Relaxed point defects in Ti9O2N4 (P-3c1)

Each is one defect in a periodic cell, named by the atoms that it adds and removes. Nearby atoms may have rearranged, and its site needn't be the most stable one. Unless it was free, the lattice is the bulk crystal's, which may come from another functional.

One Ti vacancy (N24O12Ti53), relaxed in r2SCAN:
89
Lattice="-7.7544 -4.477 0 7.7544 -4.477 0 0 0 14.412" pbc="T T T"
N -5.18 -2.995 0.11
N 0.003 -2.983 0.107
N 5.17 -2.989 0.088
Ti 0.814 -7.428 1.174
Ti -1.673 -5.978 1.202
Ti 3.494 -6.004 1.203
Ti -4.333 -4.561 1.178
Ti 0.809 -4.517 1.199
Ti 5.984 -4.521 1.18
Ti 3.444 -2.968 1.168
Ti -1.736 -2.944 1.196
Ti 0.931 -1.488 1.212
O 2.58 -4.495 2.328
O 7.734 -4.468 2.284
O -2.618 -4.466 2.351
N 0.04 -6.023 2.537
N -5.157 -5.931 2.498
N -2.566 -1.497 2.515
Ti -0.82 -7.525 3.617
Ti -3.459 -6.003 3.583
Ti -0.867 -4.477 3.603
Ti 4.309 -4.477 3.603
Ti -3.459 -2.951 3.623
Ti 1.78 -2.977 3.555
Ti -0.82 -1.429 3.589
Ti 1.78 -5.977 3.651
N -2.566 -7.457 4.691
N -5.157 -3.023 4.708
N 0.04 -2.931 4.669
O -2.618 -4.488 4.855
O 2.58 -4.459 4.878
O 7.734 -4.486 4.922
Ti 0.931 -7.466 5.994
Ti -1.736 -6.01 6.01
Ti 3.444 -5.987 6.038
Ti -4.333 -4.393 6.028
Ti 0.809 -4.437 6.007
Ti 5.984 -4.433 6.026
Ti -1.673 -2.977 6.004
Ti 3.494 -2.95 6.003
Ti 0.814 -1.526 6.032
N -5.18 -5.959 7.096
N 0.003 -5.971 7.099
N 5.17 -5.965 7.118
N -2.59 -7.453 7.294
N 2.582 -7.442 7.304
N -0.007 -2.981 7.291
Ti -0.846 -7.405 8.389
Ti -3.508 -5.969 8.384
Ti 1.667 -5.972 8.395
Ti -6.001 -4.511 8.388
Ti -0.823 -4.511 8.39
Ti 4.347 -4.506 8.404
Ti -3.432 -2.926 8.396
Ti 1.734 -2.929 8.39
Ti -0.916 -1.503 8.393
O 0 -8.95 9.533
O -2.587 -4.475 9.532
O 2.583 -4.474 9.535
N -5.173 -5.964 9.702
N -0.002 -5.969 9.704
N 5.169 -5.967 9.711
Ti 0.856 -7.471 10.811
Ti -1.729 -5.962 10.809
Ti 3.441 -5.962 10.809
Ti -4.297 -4.477 10.809
Ti 0.869 -4.477 10.809
Ti 6.042 -4.477 10.809
Ti -1.729 -2.992 10.809
Ti 3.441 -2.992 10.809
Ti 0.856 -1.483 10.807
N -5.173 -2.99 11.916
N -0.002 -2.985 11.914
N 5.169 -2.987 11.907
O -2.587 -4.479 12.086
O 2.583 -4.48 12.083
O 0 -0.004 12.085
Ti -0.916 -7.451 13.225
Ti -3.432 -6.028 13.222
Ti 1.734 -6.025 13.228
Ti -6.001 -4.443 13.23
Ti -0.823 -4.443 13.228
Ti 4.347 -4.448 13.214
Ti -3.508 -2.985 13.234
Ti 1.667 -2.982 13.223
Ti -0.846 -1.549 13.229
N -0.007 -5.973 14.327
N -2.59 -1.501 14.324
N 2.582 -1.512 14.314

One N vacancy (N23O12Ti54), relaxed in r2SCAN:
89
Lattice="-7.7544 -4.477 0 7.7544 -4.477 0 0 0 14.412" pbc="T T T"
N 0 -5.969 0.005
N 2.584 -7.456 0.092
N -0.005 -2.988 0.092
N 5.175 -2.987 0.092
Ti 0.87 -7.44 1.194
Ti -1.709 -5.988 1.194
Ti 3.497 -5.976 1.192
Ti -4.349 -4.517 1.181
Ti 0.838 -4.481 1.194
Ti 6 -4.518 1.192
Ti -1.743 -2.937 1.192
Ti 3.432 -2.93 1.181
Ti 0.916 -1.508 1.181
O -2.609 -4.465 2.321
O 2.607 -4.462 2.321
O 0.002 -0.027 2.321
N -2.585 -1.492 2.494
N 2.585 -1.492 2.505
Ti -0.893 -7.515 3.571
Ti -3.427 -5.959 3.596
Ti 1.786 -5.97 3.571
Ti -6.05 -4.466 3.596
Ti 4.304 -4.488 3.604
Ti -0.892 -4.423 3.571
Ti -3.435 -2.983 3.604
Ti 1.723 -3.007 3.596
Ti -0.869 -1.484 3.604
N -2.587 -7.451 4.704
N -5.177 -2.992 4.704
N 0.01 -2.988 4.704
O 0.004 -8.944 4.873
O -2.578 -4.485 4.873
O 2.574 -4.479 4.873
Ti 0.915 -7.451 6.017
Ti -1.741 -6.021 6.017
Ti 3.432 -6.023 6.012
Ti -4.342 -4.439 6.014
Ti 0.825 -4.436 6.017
Ti 5.992 -4.437 6.012
Ti -1.669 -2.971 6.012
Ti 3.496 -2.975 6.014
Ti 0.846 -1.54 6.014
N 0 -5.969 7.108
N -2.585 -1.492 7.116
N 2.585 -1.492 7.112
N -5.169 -2.985 7.298
N -0.001 -2.984 7.298
N 5.169 -2.985 7.298
Ti -0.843 -7.411 8.392
Ti -3.498 -5.982 8.393
Ti 1.67 -5.979 8.392
Ti -5.994 -4.516 8.393
Ti -0.827 -4.519 8.392
Ti 4.348 -4.515 8.396
Ti -3.434 -2.931 8.396
Ti 1.739 -2.933 8.393
Ti -0.915 -1.508 8.396
O 0 -8.953 9.534
O -2.583 -4.477 9.534
O 2.584 -4.478 9.534
N 0 -5.969 9.708
N -2.585 -1.492 9.709
N 2.585 -1.492 9.707
Ti 0.853 -7.471 10.812
Ti -1.727 -5.957 10.812
Ti 3.442 -5.962 10.811
Ti -4.299 -4.475 10.805
Ti 0.874 -4.48 10.812
Ti 6.039 -4.477 10.811
Ti -1.727 -2.992 10.811
Ti 3.443 -2.993 10.805
Ti 0.856 -1.485 10.805
N -2.581 -7.46 11.909
N 2.582 -7.459 11.909
N -0.001 -2.989 11.909
O -2.583 -4.476 12.084
O 2.585 -4.479 12.084
O 7.753 -4.476 12.084
Ti -0.912 -7.437 13.23
Ti -3.426 -6.015 13.216
Ti 1.727 -6.026 13.23
Ti -6.002 -4.437 13.216
Ti -0.815 -4.445 13.23
Ti 4.349 -4.437 13.222
Ti -3.502 -2.97 13.222
Ti 1.674 -2.98 13.216
Ti -0.847 -1.548 13.222
N -2.585 -1.492 14.312
N 2.585 -1.492 14.309
